Relaxed structures from a DFT study of interstitial H at the 1/2⟨111⟩ edge dislocation in Mo (Im-3m)

They can include metastable forms and reference structures, such as a clean host or a free molecule. Learned potentials proposed many of the starting structures, and made any amorphous part.

The defect in the dipole's cell (HMo609), relaxed in PBEsol with the first 426 atoms held:
610
Lattice="39.4671 0 0 0.48 30.9928 -2.5555 0 0 7.6665" pbc="T T T"
Mo 0.737 15.525 -1.279
Mo 19.166 15.548 -1.276
Mo 3.352 15.666 -1.283
Mo 16.553 15.688 -1.271
Mo 5.978 15.79 -1.285
Mo 13.926 15.808 -1.269
Mo 8.623 15.868 -1.281
Mo 11.278 15.875 -1.274
Mo 19.305 20.083 -1.265
Mo 3.249 20.169 -1.292
Mo 16.651 20.191 -1.264
Mo 5.921 20.255 -1.288
Mo 8.605 20.305 -1.281
Mo 11.294 20.31 -1.274
Mo 13.979 20.27 -1.267
Mo 19.516 24.539 -1.283
Mo 3.116 24.606 -1.279
Mo 16.776 24.633 -1.279
Mo 5.853 24.684 -1.278
Mo 8.585 24.732 -1.278
Mo 11.314 24.739 -1.277
Mo 14.043 24.704 -1.277
Mo 19.711 28.874 -1.284
Mo 2.982 28.958 -1.275
Mo 16.897 29.002 -1.282
Mo 5.782 29.067 -1.276
Mo 8.563 29.141 -1.276
Mo 14.105 29.103 -1.283
Mo 11.332 29.156 -1.281
Mo 7.921 9.15 -0.061
Mo 0.536 0.027 -0.001
Mo 17.433 0.123 -0.001
Mo 3.369 0.162 -0.002
Mo 6.193 0.287 -0.003
Mo 14.602 0.259 -0.001
Mo 8.998 0.365 -0.001
Mo 11.792 0.355 -0.001
Mo 26 4.092 0.002
Mo 28.751 4.053 -0.001
Mo 31.499 4.063 -0.003
Mo 34.255 4.121 -0.004
Mo 23.237 4.174 0.003
Mo 37.024 4.211 -0.005
Mo 0.342 4.321 -0.009
Mo 20.457 4.281 0.006
Mo 3.151 4.448 -0.015
Mo 17.654 4.41 0.012
Mo 6.005 4.602 -0.018
Mo 14.806 4.567 0.015
Mo 11.882 4.737 0
Mo 8.942 4.756 -0.001
Mo 26.061 8.509 -0.007
Mo 28.769 8.474 -0.003
Mo 31.477 8.481 0.001
Mo 34.185 8.527 0.005
Mo 23.36 8.578 -0.009
Mo 36.887 8.604 0.007
Mo 20.668 8.673 -0.008
Mo 39.581 8.703 0.005
Mo 2.783 8.817 0
Mo 17.996 8.785 -0.003
Mo 15.368 8.926 0.015
Mo 5.402 8.957 -0.021
Mo 10.372 9.237 0.008
Mo 28.786 12.909 -0.006
Mo 26.12 12.958 -0.013
Mo 34.122 12.977 0.009
Mo 23.472 13.054 -0.015
Mo 36.768 13.08 0.011
Mo 20.845 13.179 -0.012
Mo 39.395 13.207 0.009
Mo 2.541 13.349 0.006
Mo 18.233 13.32 -0.008
Mo 5.145 13.5 0.004
Mo 15.631 13.474 -0.004
Mo 7.76 13.626 0.002
Mo 13.021 13.609 -0.001
Mo 10.391 13.67 0
Mo 20.969 17.727 0.007
Mo 2.426 17.883 -0.013
Mo 18.353 17.864 0.012
Mo 5.066 17.995 -0.012
Mo 15.719 17.981 0.014
Mo 7.724 18.072 -0.007
Mo 10.396 18.096 0.002
Mo 13.065 18.064 0.01
Mo 2.286 22.367 -0.008
Mo 15.813 22.448 0.007
Mo 18.508 22.36 0.006
Mo 4.986 22.452 -0.007
Mo 7.693 22.509 -0.004
Mo 10.401 22.529 0.001
Mo 13.109 22.507 0.004
Mo 2.124 26.756 0.004
Mo 18.688 26.756 -0.007
Mo 4.898 26.854 0.002
Mo 7.657 26.924 0.001
Mo 10.407 26.95 0
Mo 13.156 26.926 -0.003
Mo 15.914 26.857 -0.004
Mo 21.696 30.924 -0.001
Mo 12.836 9.119 0.058
Mo 4.847 6.682 1.25
Mo 7.726 6.818 1.226
Mo 22.242 2.038 1.281
Mo 36.157 2.006 1.274
Mo 38.969 2.127 1.272
Mo 19.421 2.17 1.283
Mo 2.33 2.26 1.269
Mo 16.58 2.319 1.285
Mo 5.179 2.408 1.269
Mo 8.033 2.543 1.271
Mo 13.721 2.477 1.281
Mo 10.875 2.571 1.279
Mo 25.12 6.316 1.276
Mo 27.85 6.268 1.276
Mo 30.578 6.262 1.276
Mo 33.309 6.298 1.277
Mo 22.385 6.396 1.278
Mo 36.044 6.367 1.277
Mo 19.643 6.496 1.283
Mo 38.785 6.46 1.275
Mo 2.066 6.567 1.267
Mo 16.886 6.612 1.296
Mo 14.068 6.742 1.31
Mo 11.056 6.852 1.3
Mo 27.882 10.699 1.27
Mo 30.571 10.69 1.277
Mo 33.258 10.725 1.284
Mo 22.534 10.842 1.262
Mo 25.2 10.752 1.264
Mo 35.934 10.801 1.29
Mo 38.594 10.906 1.29
Mo 1.764 11.03 1.288
Mo 19.887 10.957 1.265
Mo 17.268 11.093 1.27
Mo 4.369 11.178 1.281
Mo 14.681 11.264 1.281
Mo 6.945 11.353 1.271
Mo 12.107 11.42 1.286
Mo 9.524 11.462 1.274
Mo 22.646 15.356 1.27
Mo 38.463 15.43 1.279
Mo 20.036 15.499 1.276
Mo 1.608 15.573 1.275
Mo 17.425 15.642 1.284
Mo 4.225 15.71 1.271
Mo 6.857 15.822 1.271
Mo 14.804 15.772 1.287
Mo 9.509 15.879 1.276
Mo 12.163 15.86 1.284
Mo 20.184 20.042 1.288
Mo 4.138 20.201 1.263
Mo 14.872 20.248 1.29
Mo 17.538 20.157 1.291
Mo 6.814 20.276 1.27
Mo 9.502 20.311 1.276
Mo 12.19 20.302 1.284
Mo 4.029 24.635 1.277
Mo 17.689 24.604 1.276
Mo 6.765 24.704 1.276
Mo 9.495 24.739 1.278
Mo 12.223 24.732 1.278
Mo 14.953 24.684 1.278
Mo 20.653 28.828 1.27
Mo 1.106 28.876 1.282
Mo 3.917 28.997 1.28
Mo 17.833 28.961 1.272
Mo 6.712 29.097 1.28
Mo 12.255 29.145 1.275
Mo 15.033 29.074 1.272
Mo 9.486 29.154 1.278
Mo 37.95 4.246 2.55
Mo 1.275 4.361 2.545
Mo 4.096 4.495 2.539
Mo 6.971 4.659 2.537
Mo 26.964 8.493 2.55
Mo 21.564 8.639 2.547
Mo 24.26 8.552 2.547
Mo 6.254 9.014 2.521
Mo 8.748 9.203 2.507
Mo 27.007 12.936 2.544
Mo 24.353 13.019 2.54
Mo 21.718 13.135 2.542
Mo 19.102 13.271 2.546
Mo 0.676 17.796 2.544
Mo 3.303 17.923 2.542
Mo 5.95 18.025 2.544
Mo 3.185 22.398 2.547
Mo 5.887 22.475 2.549
Mo 19.617 26.718 2.547
Mo 1.48 0.072 2.554
Mo 18.378 0.075 2.554
Mo 4.312 0.206 2.554
Mo 15.544 0.216 2.554
Mo 7.13 0.321 2.553
Mo 12.727 0.331 2.556
Mo 9.93 0.373 2.554
Mo 24.16 4.143 2.558
Mo 26.917 4.074 2.557
Mo 29.666 4.051 2.554
Mo 32.417 4.078 2.552
Mo 35.176 4.148 2.552
Mo 21.386 4.243 2.561
Mo 18.592 4.365 2.566
Mo 15.761 4.51 2.57
Mo 12.871 4.684 2.567
Mo 9.923 4.78 2.555
Mo 29.671 8.472 2.554
Mo 32.38 8.492 2.558
Mo 35.087 8.55 2.561
Mo 37.787 8.635 2.562
Mo 1.008 8.739 2.56
Mo 18.882 8.746 2.551
Mo 3.665 8.86 2.552
Mo 16.235 8.876 2.562
Mo 13.665 9.045 2.599
Mo 11.18 9.222 2.593
Mo 35.006 13.008 2.566
Mo 37.646 13.12 2.566
Mo 0.801 13.253 2.564
Mo 3.409 13.399 2.561
Mo 16.498 13.422 2.551
Mo 6.015 13.547 2.559
Mo 13.892 13.569 2.553
Mo 8.635 13.652 2.557
Mo 11.269 13.661 2.556
Mo 19.227 17.82 2.566
Mo 16.6 17.945 2.569
Mo 13.952 18.041 2.567
Mo 8.614 18.086 2.55
Mo 11.287 18.092 2.56
Mo 19.405 22.326 2.561
Mo 16.712 22.421 2.562
Mo 8.596 22.52 2.553
Mo 11.304 22.526 2.557
Mo 14.012 22.491 2.56
Mo 3.05 26.791 2.558
Mo 16.837 26.826 2.55
Mo 5.819 26.882 2.557
Mo 8.574 26.938 2.556
Mo 11.323 26.948 2.554
Mo 14.074 26.907 2.552
Mo 22.642 30.876 2.555
Mo 39.539 30.976 2.555
Mo 23.177 1.997 3.836
Mo 37.092 2.045 3.829
Mo 20.364 2.124 3.837
Mo 0.443 2.17 3.827
Mo 3.277 2.308 3.824
Mo 17.53 2.267 3.84
Mo 14.674 2.425 3.839
Mo 6.132 2.458 3.825
Mo 8.98 2.568 3.826
Mo 11.822 2.555 3.837
Mo 26.031 6.296 3.831
Mo 28.759 6.262 3.831
Mo 31.488 6.269 3.831
Mo 34.22 6.318 3.832
Mo 23.297 6.366 3.832
Mo 36.957 6.397 3.832
Mo 0.233 6.494 3.828
Mo 20.558 6.461 3.835
Mo 2.987 6.605 3.816
Mo 17.809 6.572 3.845
Mo 5.788 6.724 3.801
Mo 8.73 6.847 3.791
Mo 26.093 10.73 3.821
Mo 28.778 10.691 3.827
Mo 31.467 10.697 3.834
Mo 34.152 10.747 3.842
Mo 23.421 10.809 3.817
Mo 36.823 10.834 3.845
Mo 20.767 10.916 3.819
Mo 39.476 10.945 3.845
Mo 18.138 11.045 3.824
Mo 2.636 11.076 3.842
Mo 5.231 11.236 3.833
Mo 15.54 11.203 3.832
Mo 7.805 11.399 3.826
Mo 12.967 11.376 3.841
Mo 10.387 11.468 3.835
Mo 23.518 15.311 3.824
Mo 20.905 15.451 3.829
Mo 39.334 15.478 3.833
Mo 2.48 15.62 3.828
Mo 18.296 15.595 3.837
Mo 15.679 15.732 3.841
Mo 5.101 15.752 3.825
Mo 7.739 15.848 3.828
Mo 13.045 15.837 3.841
Mo 10.394 15.881 3.835
Mo 2.362 20.134 3.819
Mo 18.423 20.121 3.846
Mo 5.028 20.23 3.821
Mo 15.762 20.221 3.846
Mo 7.709 20.293 3.827
Mo 10.398 20.313 3.834
Mo 13.085 20.288 3.841
Mo 2.202 24.575 3.833
Mo 18.602 24.572 3.83
Mo 4.942 24.661 3.832
Mo 7.675 24.72 3.832
Mo 10.405 24.741 3.833
Mo 13.133 24.72 3.833
Mo 15.864 24.66 3.832
Mo 2.045 28.918 3.836
Mo 18.771 28.919 3.827
Mo 4.851 29.034 3.835
Mo 15.964 29.04 3.828
Mo 7.638 29.122 3.835
Mo 13.179 29.128 3.829
Mo 10.409 29.159 3.832
Mo 15.018 6.695 3.86
Mo 12.106 6.833 3.881
Mo 19.324 0.027 5.11
Mo 2.425 0.117 5.11
Mo 5.254 0.248 5.109
Mo 16.488 0.17 5.109
Mo 8.065 0.348 5.109
Mo 13.663 0.298 5.111
Mo 10.86 0.369 5.109
Mo 25.081 4.116 5.113
Mo 27.834 4.061 5.111
Mo 30.582 4.054 5.108
Mo 33.335 4.097 5.107
Mo 22.313 4.207 5.115
Mo 36.099 4.179 5.106
Mo 19.526 4.322 5.119
Mo 38.878 4.283 5.103
Mo 2.211 4.403 5.099
Mo 5.047 4.546 5.093
Mo 16.71 4.458 5.126
Mo 13.843 4.626 5.127
Mo 7.948 4.712 5.099
Mo 10.895 4.772 5.108
Mo 25.16 8.528 5.103
Mo 27.866 8.482 5.106
Mo 30.574 8.474 5.11
Mo 33.283 8.508 5.114
Mo 22.462 8.607 5.102
Mo 35.988 8.576 5.117
Mo 19.774 8.708 5.104
Mo 38.685 8.668 5.117
Mo 1.898 8.776 5.114
Mo 17.114 8.829 5.112
Mo 4.54 8.907 5.101
Mo 14.512 8.981 5.139
Mo 7.095 9.082 5.061
Mo 9.574 9.234 5.087
Mo 27.895 12.919 5.101
Mo 25.235 12.986 5.096
Mo 33.236 12.951 5.118
Mo 35.888 13.042 5.121
Mo 22.594 13.093 5.096
Mo 19.972 13.224 5.099
Mo 38.521 13.163 5.121
Mo 1.672 13.3 5.119
Mo 4.277 13.45 5.115
Mo 17.365 13.37 5.104
Mo 14.762 13.523 5.107
Mo 6.886 13.59 5.114
Mo 12.146 13.64 5.111
Mo 9.513 13.667 5.112
Mo 1.55 17.84 5.099
Mo 20.099 17.774 5.12
Mo 17.478 17.906 5.124
Mo 4.184 17.96 5.098
Mo 14.837 18.013 5.123
Mo 6.836 18.051 5.101
Mo 9.504 18.094 5.109
Mo 12.177 18.081 5.118
Mo 4.085 22.426 5.103
Mo 17.611 22.392 5.118
Mo 6.79 22.494 5.105
Mo 9.499 22.527 5.11
Mo 12.207 22.519 5.113
Mo 14.913 22.471 5.117
Mo 3.974 26.824 5.113
Mo 17.761 26.792 5.105
Mo 6.739 26.905 5.112
Mo 9.491 26.947 5.111
Mo 12.239 26.94 5.108
Mo 14.993 26.884 5.107
Mo 20.75 30.972 5.11
Mo 12.011 9.179 5.168
Mo 6.746 6.771 6.35
Mo 24.11 1.959 6.391
Mo 21.304 2.08 6.392
Mo 38.03 2.085 6.383
Mo 1.385 2.214 6.382
Mo 18.477 2.218 6.394
Mo 4.227 2.357 6.38
Mo 15.628 2.372 6.396
Mo 7.084 2.505 6.384
Mo 12.77 2.521 6.391
Mo 9.927 2.575 6.386
Mo 24.209 6.34 6.387
Mo 26.94 6.28 6.386
Mo 29.668 6.26 6.387
Mo 32.398 6.281 6.387
Mo 35.132 6.341 6.387
Mo 21.472 6.427 6.389
Mo 37.871 6.428 6.387
Mo 1.149 6.53 6.381
Mo 18.727 6.533 6.397
Mo 3.913 6.644 6.367
Mo 15.956 6.653 6.412
Mo 13.098 6.794 6.433
Mo 9.837 6.851 6.375
Mo 26.987 10.712 6.378
Mo 29.674 10.688 6.385
Mo 32.363 10.709 6.392
Mo 24.31 10.779 6.374
Mo 35.044 10.772 6.399
Mo 21.649 10.878 6.373
Mo 37.71 10.868 6.401
Mo 0.888 10.987 6.401
Mo 19.011 11 6.377
Mo 3.505 11.125 6.396
Mo 16.403 11.146 6.383
Mo 6.089 11.297 6.385
Mo 13.826 11.325 6.396
Mo 8.665 11.438 6.381
Mo 11.248 11.452 6.396
Mo 21.775 15.403 6.383
Mo 29.688 19.524 -1.279
Mo 27.106 19.623 -1.286
Mo 32.27 19.596 -1.269
Mo 24.533 19.798 -1.275
Mo 34.845 19.76 -1.28
Mo 37.439 19.926 -1.289
Mo 21.934 19.953 -1.269
Mo 0.597 20.057 -1.292
Mo 27.935 24.162 -1.332
Mo 31.345 24.173 -1.324
Mo 25.049 24.306 -1.304
Mo 22.262 24.427 -1.291
Mo 37.087 24.398 -1.265
Mo 39.841 24.509 -1.276
Mo 28.25 28.446 -1.285
Mo 31.09 28.437 -1.277
Mo 33.943 28.546 -1.275
Mo 25.396 28.579 -1.285
Mo 22.542 28.733 -1.286
Mo 36.798 28.695 -1.273
Mo 39.632 28.833 -1.274
Mo 34.287 24.275 -1.25
Mo 31.459 12.914 0.003
Mo 28.802 17.338 0.001
Mo 31.438 17.344 -0.001
Mo 26.179 17.431 0.002
Mo 34.059 17.451 -0.004
Mo 23.574 17.577 0.003
Mo 36.665 17.602 -0.006
Mo 39.272 17.75 -0.01
Mo 28.889 21.758 -0.033
Mo 26.411 21.959 -0.038
Mo 33.831 21.976 0.034
Mo 23.837 22.124 -0.006
Mo 36.413 22.141 0.001
Mo 21.19 22.252 0.003
Mo 39.067 22.264 -0.007
Mo 30.146 26.232 -0.011
Mo 27.192 26.324 -0.017
Mo 33.1 26.341 0.005
Mo 24.306 26.493 -0.017
Mo 35.978 26.507 0.011
Mo 21.481 26.635 -0.012
Mo 38.8 26.642 0.007
Mo 30.144 30.629 -0.002
Mo 27.347 30.671 -0.003
Mo 32.943 30.68 -0.001
Mo 24.529 30.785 -0.001
Mo 35.763 30.797 -0.001
Mo 38.594 30.93 -0.001
Mo 31.334 21.776 0.054
H 30.716 23.63 0.436
Mo 25.99 24.262 1.247
Mo 30.588 1.848 1.275
Mo 25.041 1.927 1.28
Mo 27.819 1.856 1.279
Mo 33.363 1.905 1.273
Mo 27.908 15.139 1.271
Mo 30.564 15.12 1.278
Mo 25.267 15.227 1.267
Mo 33.216 15.178 1.284
Mo 35.847 15.291 1.284
Mo 30.55 19.529 1.287
Mo 27.966 19.58 1.269
Mo 33.13 19.642 1.285
Mo 25.392 19.738 1.275
Mo 35.706 19.82 1.272
Mo 22.804 19.906 1.285
Mo 38.31 19.972 1.265
Mo 1.479 20.097 1.263
Mo 28.921 24.142 1.271
Mo 32.383 24.175 1.329
Mo 35.23 24.318 1.3
Mo 23.183 24.387 1.259
Mo 38.009 24.436 1.286
Mo 1.288 24.542 1.278
Mo 20.43 24.503 1.271
Mo 29.196 28.428 1.272
Mo 26.349 28.528 1.27
Mo 32.042 28.459 1.279
Mo 34.894 28.593 1.28
Mo 23.492 28.683 1.269
Mo 37.744 28.742 1.283
Mo 37.533 17.652 2.548
Mo 27.241 21.883 2.504
Mo 24.706 22.074 2.542
Mo 0.493 22.299 2.548
Mo 31.119 26.248 2.548
Mo 25.261 26.439 2.539
Mo 22.417 26.59 2.542
Mo 29.676 12.904 2.553
Mo 32.348 12.929 2.561
Mo 29.68 17.327 2.555
Mo 27.051 17.39 2.557
Mo 32.314 17.371 2.554
Mo 24.441 17.526 2.558
Mo 34.929 17.499 2.551
Mo 21.839 17.679 2.562
Mo 29.708 21.75 2.558
Mo 32.16 21.841 2.624
Mo 34.675 22.04 2.576
Mo 22.077 22.213 2.557
Mo 37.292 22.185 2.553
Mo 28.174 26.274 2.557
Mo 34.069 26.4 2.566
Mo 36.923 26.555 2.566
Mo 39.733 26.682 2.561
Mo 28.281 30.647 2.553
Mo 31.075 30.636 2.552
Mo 25.471 30.743 2.554
Mo 33.881 30.716 2.554
Mo 36.706 30.84 2.554
Mo 28.742 1.846 3.833
Mo 25.969 1.898 3.835
Mo 31.511 1.86 3.83
Mo 34.292 1.935 3.829
Mo 28.793 15.124 3.829
Mo 31.449 15.131 3.835
Mo 26.145 15.192 3.823
Mo 34.095 15.211 3.84
Mo 36.721 15.336 3.838
Mo 28.826 19.548 3.826
Mo 31.411 19.554 3.844
Mo 26.248 19.675 3.828
Mo 33.987 19.7 3.837
Mo 23.67 19.854 3.838
Mo 36.57 19.876 3.825
Mo 21.061 19.998 3.844
Mo 39.186 20.016 3.819
Mo 26.962 24.209 3.789
Mo 30.209 24.153 3.836
Mo 24.113 24.347 3.81
Mo 21.344 24.465 3.825
Mo 38.926 24.473 3.837
Mo 30.144 28.43 3.832
Mo 27.3 28.484 3.828
Mo 32.99 28.5 3.831
Mo 24.443 28.631 3.825
Mo 35.847 28.645 3.838
Mo 21.596 28.782 3.826
Mo 38.689 28.788 3.838
Mo 33.33 24.23 3.868
Mo 36.161 24.359 3.851
Mo 30.568 12.906 5.111
Mo 30.559 17.33 5.111
Mo 27.925 17.357 5.112
Mo 33.188 17.406 5.108
Mo 25.309 17.477 5.114
Mo 22.707 17.629 5.116
Mo 35.797 17.55 5.105
Mo 38.401 17.702 5.102
Mo 28.066 21.821 5.061
Mo 30.507 21.761 5.139
Mo 25.563 22.021 5.086
Mo 35.536 22.094 5.119
Mo 22.959 22.17 5.11
Mo 38.176 22.226 5.105
Mo 1.389 22.334 5.103
Mo 20.299 22.29 5.116
Mo 29.17 26.231 5.109
Mo 32.127 26.303 5.099
Mo 26.223 26.38 5.094
Mo 23.36 26.543 5.095
Mo 35.027 26.456 5.123
Mo 37.864 26.599 5.12
Mo 1.196 26.72 5.116
Mo 20.547 26.677 5.101
Mo 29.212 30.633 5.109
Mo 26.41 30.704 5.109
Mo 32.008 30.655 5.11
Mo 23.585 30.83 5.11
Mo 34.821 30.755 5.11
Mo 37.65 30.885 5.11
Mo 32.984 21.913 5.165
Mo 29.665 1.843 6.387
Mo 26.895 1.874 6.39
Mo 32.435 1.879 6.384
Mo 35.223 1.969 6.385
Mo 29.679 15.117 6.386
Mo 27.026 15.162 6.38
Mo 32.333 15.151 6.393
Mo 34.973 15.248 6.396
Mo 24.392 15.267 6.379
Mo 37.593 15.382 6.392
